Crystal record: CdSiF6 (Fm-3m)

CdSiF6 was built from CaSiF6 (Fm-3m; itself a constructed crystal) by replacing Ca by Cd.

r2SCAN: meta-GGA DFT (our DFT code), gave the structure
HSE06: hybrid DFT (VASP), relaxed for itself
PBEsol: plane-wave DFT (our DFT code), relaxed for itself
SevenNet-0: machine-learned potential, relaxed for itself

Computing times, on virtual CPUs of a shared AMD EPYC server
Method | k-points | One run
r2SCAN (our DFT code) | 6×6×6 | 21 s on 1 CPU
PBEsol (our DFT code) | 6×6×6 | 14 s on 1 CPU
r2SCAN+D4 (our DFT code) | 6×6×6 | 9.6 s on 1 CPU
SCAN+rVV10 (VASP) | 6×6×6 | not given
DD-r2SCANH (VASP) | 3×3×3 | not given
HSE06 (VASP) | 3×3×3 | not given
SevenNet-0 | n/a | 1.4 s on 1 CPU
One run is the wall time to compute the 8-atom cell from scratch, at fixed geometry with those k-points, plus any analysis of its bands, orbitals and charges, which differs between methods. One run of DD-r2SCANH (VASP) leaves out the run for its permittivity. Semilocal runs correct the energies, forces and stresses of HSE06 (VASP) for a coarse k-mesh, and a single run's time leaves them out.

A machine-learned potential finds that this structure, once disturbed, distorts and gains at least 18 meV per atom. The HSE06 k-mesh is coarse, which can put its gap about 0.05 eV off.

The crystal is cubic (Fm-3m). Its primitive cell in extended XYZ format, in Å:
8
Lattice="0 3.9027 3.9027 3.9027 0 3.9027 3.9027 3.9027 0" pbc="T T T"
F 2.213 3.903 3.903
F 5.593 3.903 3.903
F 3.903 2.213 3.903
F 3.903 5.593 3.903
F 3.903 3.903 2.213
F 3.903 3.903 5.593
Si 3.903 3.903 3.903
Cd 0 0 0

Cd has 6 F at 2.21 Å; Si has 6 F at 1.69 Å.

Property | r2SCAN | HSE06 | PBEsol | SevenNet-0
Band gap (eV) | 6.06 | 7.40 | 5.01 | n/a
Formation energy (eV/atom) | −3.060 | −2.962 | −2.808 | −2.760
Volume per atom (Å³) | 14.86 | 15.09 | 14.91 | 15.48
Mean static permittivity | 4.5 | n/a | 4.9 | n/a
Bulk modulus (GPa) | n/a | 81 | 82 | 80
Harmonic-mean electron mass (m_e) | 0.574 | 0.562 | 0.549 | n/a

In r2SCAN the gap is direct; the valence edge is mainly F p; the conduction edge is mainly Cd s. The hybrid DD-r2SCANH in the program VASP disagrees on the band gap, giving 12.16 eV.

At 0 K, r2SCAN finds it unstable, with imaginary vibration at the zone centre (down to 62i cm⁻¹).